Relaxed structures: Ti3TaMo8

In Ti3TaMo8, one Mo atom in 24 (next to 4 Mo, 1 Ta and 3 Ti) was replaced by Fe or W. All runs used one cell of 36 atoms, in which the atoms and the lattice relaxed.

Ti3TaMo8 (Immm), relaxed in vdW-DF2 (VASP):
{"group": "Immm", "cell": {"a": 4.558, "b": 9.109, "c": 9.806}, "sites": [["Mo", "4i", 0, 0, 0.3276], ["Mo", "4j", 0, 0.5, 0.3295], ["Mo", "8l", 0, 0.2498, 0.1726], ["Ta", "2d", 0, 0.5, 0], ["Ti", "2a", 0, 0, 0], ["Ti", "4h", 0, 0.2516, 0.5]]}

Fe substituting for Mo (next to 4 Mo, 1 Ta and 3 Ti) in Ti3TaMo8 (Immm), 1 in 24, relaxed in r2SCAN (our DFT code):
36
Lattice="0 8.8748 0.0009 6.6533 4.4369 -4.7884 -6.6533 4.4369 -4.7884" pbc="T T T"
Ti 0 8.911 -9.56
Ta 0 13.281 -9.563
Fe 0 11.102 -7.963
Mo -2.195 8.893 -7.934
Mo 2.195 8.893 -7.934
Mo -2.197 13.293 -7.922
Mo 2.197 13.293 -7.922
Mo 0 15.53 -7.908
Mo 0 8.9 -6.466
Mo -2.196 11.09 -6.472
Mo 2.196 11.09 -6.472
Mo 0 13.282 -6.452
Mo -2.206 6.655 -6.441
Mo 2.206 6.655 -6.441
Ti -4.46 6.642 -4.778
Ti 0 6.637 -4.775
Ti 4.46 6.642 -4.778
Ta -2.219 8.878 -4.787
Ta 2.219 8.878 -4.787
Ti -4.454 11.109 -4.774
Ti 0 11.108 -4.819
Ti 4.454 11.109 -4.774
Ti -2.22 13.305 -4.785
Ti 2.22 13.305 -4.785
Mo 0 4.433 -3.142
Mo -2.224 6.656 -3.122
Mo 2.224 6.656 -3.122
Mo 0 8.875 -3.13
Mo -2.223 11.092 -3.131
Mo 2.223 11.092 -3.131
Mo 0 2.218 -1.652
Mo -2.224 4.437 -1.65
Mo 2.224 4.437 -1.65
Mo 0 6.658 -1.644
Mo -2.225 8.875 -1.638
Mo 2.225 8.875 -1.638

Fe substituting for Mo (next to 4 Mo, 1 Ta and 3 Ti) in Ti3TaMo8 (Immm), 1 in 24, relaxed in PBEsol (our DFT code):
36
Lattice="0 8.809 0.0011 6.6111 4.4039 -4.7444 -6.6111 4.4039 -4.7444" pbc="T T T"
Ti 0 8.842 -9.473
Ta 0 13.183 -9.475
Mo -2.182 8.826 -7.871
Mo 2.182 8.826 -7.871
Fe 0 11.017 -7.885
Mo -2.184 13.195 -7.855
Mo 2.184 13.195 -7.855
Mo 0 15.416 -7.846
Mo -2.191 6.604 -6.375
Mo 2.191 6.604 -6.375
Mo 0 8.834 -6.4
Mo -2.183 11.009 -6.401
Mo 2.183 11.009 -6.401
Mo 0 13.184 -6.382
Ti 0 11.026 -4.774
Ti -4.43 6.592 -4.734
Ti 0 6.587 -4.734
Ti 4.43 6.592 -4.734
Ta -2.204 8.812 -4.743
Ta 2.204 8.812 -4.743
Ti -4.425 11.027 -4.732
Ti 4.425 11.027 -4.732
Ti -2.206 13.207 -4.741
Ti 2.206 13.207 -4.741
Mo 0 4.4 -3.123
Mo -2.21 6.605 -3.104
Mo 2.21 6.605 -3.104
Mo 0 8.809 -3.107
Mo -2.209 11.011 -3.11
Mo 2.209 11.011 -3.11
Mo 0 2.2 -1.628
Mo -2.21 4.404 -1.63
Mo 2.21 4.404 -1.63
Mo 0 6.609 -1.622
Mo -2.211 8.809 -1.614
Mo 2.211 8.809 -1.614

Fe substituting for Mo (next to 4 Mo, 1 Ta and 3 Ti) in Ti3TaMo8 (Immm), 1 in 24, relaxed in vdW-DF2 (VASP):
36
Lattice="0 9.0829 0.0012 6.8126 4.5408 -4.8895 -6.8126 4.5408 -4.8895" pbc="T T T"
Ti 0 9.118 -9.762
Ta 0 13.593 -9.765
Mo -2.25 9.1 -8.113
Mo 2.25 9.1 -8.113
Fe 0 11.357 -8.144
Mo -2.252 13.606 -8.094
Mo 2.252 13.606 -8.094
Mo 0 15.896 -8.086
Mo -2.259 6.808 -6.567
Mo 2.259 6.808 -6.567
Mo 0 9.108 -6.595
Mo -2.249 11.353 -6.596
Mo 2.249 11.353 -6.596
Mo 0 13.594 -6.573
Ti -4.566 6.797 -4.878
Ti 0 6.793 -4.879
Ti 4.566 6.797 -4.878
Ta -2.271 9.087 -4.888
Ta 2.271 9.087 -4.888
Ti -4.558 11.369 -4.877
Ti 0 11.368 -4.918
Ti 4.558 11.369 -4.877
Ti -2.273 13.618 -4.886
Ti 2.273 13.618 -4.886
Mo 0 4.538 -3.223
Mo -2.278 6.809 -3.199
Mo 2.278 6.809 -3.199
Mo 0 9.082 -3.203
Mo -2.277 11.355 -3.206
Mo 2.277 11.355 -3.206
Mo 0 2.267 -1.679
Mo -2.276 4.541 -1.678
Mo 2.276 4.541 -1.678
Mo 0 6.815 -1.669
Mo -2.278 9.083 -1.658
Mo 2.278 9.083 -1.658

Fe substituting for Mo (next to 4 Mo, 1 Ta and 3 Ti) in Ti3TaMo8 (Immm), 1 in 24, relaxed in r2SCAN+rVV10 (our DFT code):
36
Lattice="0 8.8527 0.0008 6.6373 4.4259 -4.7746 -6.6373 4.4259 -4.7746" pbc="T T T"
Ti 0 8.889 -9.532
Ta 0 13.247 -9.536
Mo -2.19 8.871 -7.913
Mo 2.19 8.871 -7.913
Fe 0 11.074 -7.941
Mo -2.192 13.261 -7.901
Mo 2.192 13.261 -7.901
Mo 0 15.491 -7.887
Mo -2.19 11.063 -6.451
Mo 2.19 11.063 -6.451
Mo -2.201 6.638 -6.421
Mo 2.201 6.638 -6.421
Mo 0 8.878 -6.446
Mo 0 13.249 -6.431
Ti -4.45 6.626 -4.764
Ti 0 6.621 -4.762
Ti 4.45 6.626 -4.764
Ta -2.213 8.856 -4.773
Ta 2.213 8.856 -4.773
Ti -4.443 11.081 -4.761
Ti 0 11.08 -4.805
Ti 4.443 11.081 -4.761
Ti -2.215 13.272 -4.771
Ti 2.215 13.272 -4.771
Mo 0 4.422 -3.135
Mo -2.219 6.639 -3.116
Mo 2.219 6.639 -3.116
Mo 0 8.853 -3.123
Mo -2.218 11.065 -3.125
Mo 2.218 11.065 -3.125
Mo 0 2.212 -1.645
Mo -2.218 4.426 -1.644
Mo 2.218 4.426 -1.644
Mo 0 6.642 -1.637
Mo -2.22 8.853 -1.632
Mo 2.22 8.853 -1.632

Fe substituting for Mo (next to 4 Mo, 1 Ta and 3 Ti) in Ti3TaMo8 (Immm), 1 in 24, relaxed in HSE06 (our DFT code):
36
Lattice="0 8.8343 -0.0009 6.6222 4.4177 -4.7853 -6.6222 4.4177 -4.7853" pbc="T T T"
Ta 0 13.219 -9.557
Ti 0 8.881 -9.549
Fe 0 11.05 -7.979
Mo -2.187 8.851 -7.92
Mo 2.187 8.851 -7.92
Mo -2.188 13.238 -7.909
Mo 2.188 13.238 -7.909
Mo 0 15.462 -7.886
Mo 0 8.861 -6.473
Mo -2.185 11.04 -6.484
Mo 2.185 11.04 -6.484
Mo 0 13.221 -6.459
Mo -2.196 6.625 -6.445
Mo 2.196 6.625 -6.445
Ti -4.446 6.609 -4.774
Ti 0 6.604 -4.766
Ti 4.446 6.609 -4.774
Ta -2.209 8.839 -4.784
Ta 2.209 8.839 -4.784
Ti -4.439 11.063 -4.77
Ti 0 11.062 -4.812
Ti 4.439 11.063 -4.77
Ti -2.21 13.245 -4.784
Ti 2.21 13.245 -4.784
Mo 0 4.416 -3.132
Mo -2.215 6.626 -3.107
Mo 2.215 6.626 -3.107
Mo 0 8.833 -3.119
Mo -2.214 11.042 -3.122
Mo 2.214 11.042 -3.122
Mo 0 2.208 -1.665
Mo -2.213 4.417 -1.659
Mo 2.213 4.417 -1.659
Mo 0 6.628 -1.651
Mo -2.213 8.836 -1.646
Mo 2.213 8.836 -1.646

W substituting for Mo (next to 4 Mo, 1 Ta and 3 Ti) in Ti3TaMo8 (Immm), 1 in 24, relaxed in r2SCAN (our DFT code):
36
Lattice="0 8.8975 0.0004 6.6792 4.4485 -4.8049 -6.6792 4.4485 -4.8049" pbc="T T T"
Mo -2.223 8.901 -7.957
Mo 2.223 8.901 -7.957
W 0 11.123 -7.929
Mo -2.224 13.343 -7.946
Mo 2.224 13.343 -7.946
Mo 0 15.569 -7.943
Mo -2.228 6.674 -6.476
Mo 2.228 6.674 -6.476
Mo 0 8.893 -6.464
Mo -2.231 11.121 -6.468
Mo 2.231 11.121 -6.468
Mo 0 13.351 -6.453
Ti -2.228 4.449 -4.803
Ti 2.228 4.449 -4.803
Ti -4.449 6.658 -4.806
Ti 0 6.659 -4.808
Ti 4.449 6.658 -4.806
Ta -2.228 8.896 -4.803
Ta 2.228 8.896 -4.803
Ti -4.452 11.136 -4.805
Ti 0 11.136 -4.811
Ti 4.452 11.136 -4.805
Mo 0 4.446 -3.152
Mo -2.225 6.674 -3.137
Mo 2.225 6.674 -3.137
Mo 0 8.899 -3.141
Mo -2.226 11.121 -3.135
Mo 2.226 11.121 -3.135
Mo 0 2.224 -1.663
Mo -2.226 4.448 -1.666
Mo 2.226 4.448 -1.666
Mo 0 6.672 -1.671
Mo -2.226 8.898 -1.655
Mo 2.226 8.898 -1.655
Ta 0 4.451 -0.002
Ti 0 8.894 -0.003

W substituting for Mo (next to 4 Mo, 1 Ta and 3 Ti) in Ti3TaMo8 (Immm), 1 in 24, relaxed in PBEsol (our DFT code):
36
Lattice="0 8.8363 0 6.6353 4.4181 -4.7589 -6.6353 4.4181 -4.7589" pbc="T T T"
Mo -2.209 8.839 -7.892
Mo 2.209 8.839 -7.892
W 0 11.045 -7.864
Mo -2.21 13.252 -7.877
Mo 2.21 13.252 -7.877
Mo 0 15.464 -7.875
Mo -2.213 6.627 -6.405
Mo 2.213 6.627 -6.405
Mo 0 8.832 -6.396
Mo -2.217 11.046 -6.398
Mo 2.217 11.046 -6.398
Mo 0 13.26 -6.381
Ti -2.213 4.419 -4.758
Ti 2.213 4.419 -4.758
Ti -4.42 6.612 -4.761
Ti 0 6.612 -4.761
Ti 4.42 6.612 -4.761
Ta -2.213 8.835 -4.758
Ta 2.213 8.835 -4.758
Ti -4.423 11.061 -4.759
Ti 0 11.06 -4.764
Ti 4.423 11.061 -4.759
Mo 0 4.416 -3.132
Mo -2.21 6.626 -3.116
Mo 2.21 6.626 -3.116
Mo 0 8.838 -3.117
Mo -2.212 11.046 -3.114
Mo 2.212 11.046 -3.114
Mo 0 2.208 -1.639
Mo -2.212 4.418 -1.643
Mo 2.212 4.418 -1.643
Mo 0 6.628 -1.647
Mo -2.212 8.837 -1.629
Mo 2.212 8.837 -1.629
Ta 0 4.422 -0.003
Ti 0 8.832 -0.003

W substituting for Mo (next to 4 Mo, 1 Ta and 3 Ti) in Ti3TaMo8 (Immm), 1 in 24, relaxed in vdW-DF2 (VASP):
36
Lattice="0 9.1112 -0.0001 6.8375 4.5557 -4.904 -6.8375 4.5557 -4.904" pbc="T T T"
Mo -2.276 9.115 -8.137
Mo 2.276 9.115 -8.137
W 0 11.388 -8.102
Mo -2.277 13.664 -8.118
Mo 2.277 13.664 -8.118
Mo 0 15.946 -8.117
Mo -2.28 6.832 -6.6
Mo 2.28 6.832 -6.6
Mo 0 9.108 -6.59
Mo -2.284 11.391 -6.592
Mo 2.284 11.391 -6.592
Mo 0 13.672 -6.573
Ti -2.281 4.556 -4.903
Ti 2.281 4.556 -4.903
Ti -4.555 6.818 -4.906
Ti 0 6.818 -4.907
Ti 4.555 6.818 -4.906
Ta -2.281 9.11 -4.903
Ta 2.281 9.11 -4.903
Ti -4.558 11.404 -4.905
Ti 0 11.404 -4.909
Ti 4.558 11.404 -4.905
Mo 0 4.553 -3.231
Mo -2.277 6.831 -3.212
Mo 2.277 6.831 -3.212
Mo 0 9.113 -3.214
Mo -2.279 11.391 -3.21
Mo 2.279 11.391 -3.21
Mo 0 2.275 -1.687
Mo -2.279 4.555 -1.692
Mo 2.279 4.555 -1.692
Mo 0 6.835 -1.696
Mo -2.279 9.111 -1.675
Mo 2.279 9.111 -1.675
Ta 0 4.558 -0.002
Ti 0 9.108 -0.003

W substituting for Mo (next to 4 Mo, 1 Ta and 3 Ti) in Ti3TaMo8 (Immm), 1 in 24, relaxed in r2SCAN+rVV10 (our DFT code):
36
Lattice="0 8.877 0.0003 6.6627 4.4383 -4.7904 -6.6627 4.4383 -4.7904" pbc="T T T"
Mo -2.218 8.88 -7.935
Mo 2.218 8.88 -7.935
W 0 11.097 -7.908
Mo -2.218 13.312 -7.924
Mo 2.218 13.312 -7.924
Mo 0 15.534 -7.921
Mo -2.222 6.658 -6.455
Mo 2.222 6.658 -6.455
Mo 0 8.873 -6.443
Mo -2.226 11.096 -6.446
Mo 2.226 11.096 -6.446
Mo 0 13.321 -6.432
Ti -2.222 4.439 -4.789
Ti 2.222 4.439 -4.789
Ti -4.438 6.643 -4.792
Ti 0 6.643 -4.793
Ti 4.438 6.643 -4.792
Ta -2.222 8.876 -4.789
Ta 2.222 8.876 -4.789
Ti -4.441 11.11 -4.791
Ti 0 11.11 -4.797
Ti 4.441 11.11 -4.791
Mo 0 4.436 -3.144
Mo -2.219 6.658 -3.13
Mo 2.219 6.658 -3.13
Mo 0 8.878 -3.134
Mo -2.221 11.096 -3.128
Mo 2.221 11.096 -3.128
Mo 0 2.219 -1.655
Mo -2.221 4.438 -1.659
Mo 2.221 4.438 -1.659
Mo 0 6.657 -1.664
Mo -2.221 8.877 -1.648
Mo 2.221 8.877 -1.648
Ta 0 4.441 -0.003
Ti 0 8.873 -0.003

W substituting for Mo (next to 4 Mo, 1 Ta and 3 Ti) in Ti3TaMo8 (Immm), 1 in 24, relaxed in HSE06 (our DFT code):
36
Lattice="0 8.8552 0.0001 6.6418 4.4276 -4.8067 -6.6418 4.4276 -4.8067" pbc="T T T"
Mo -2.211 8.859 -7.949
Mo 2.211 8.859 -7.949
W 0 11.069 -7.921
Mo -2.211 13.28 -7.939
Mo 2.211 13.28 -7.939
Mo 0 15.496 -7.936
Mo -2.216 6.642 -6.489
Mo 2.216 6.642 -6.489
Mo 0 8.849 -6.474
Mo -2.221 11.069 -6.479
Mo 2.221 11.069 -6.479
Mo 0 13.29 -6.464
Ti -2.216 4.429 -4.805
Ti 2.216 4.429 -4.805
Ti -4.422 6.623 -4.809
Ti 0 6.624 -4.811
Ti 4.422 6.623 -4.809
Ta -2.216 8.854 -4.805
Ta 2.216 8.854 -4.805
Ti -4.425 11.087 -4.807
Ti 0 11.087 -4.815
Ti 4.425 11.087 -4.807
Mo 0 4.425 -3.143
Mo -2.212 6.641 -3.129
Mo 2.212 6.641 -3.129
Mo 0 8.857 -3.133
Mo -2.213 11.069 -3.127
Mo 2.213 11.069 -3.127
Mo 0 2.214 -1.674
Mo -2.213 4.427 -1.677
Mo 2.213 4.427 -1.677
Mo 0 6.642 -1.683
Mo -2.213 8.855 -1.667
Mo 2.213 8.855 -1.667
Ta 0 4.432 -0.004
Ti 0 8.85 -0.004
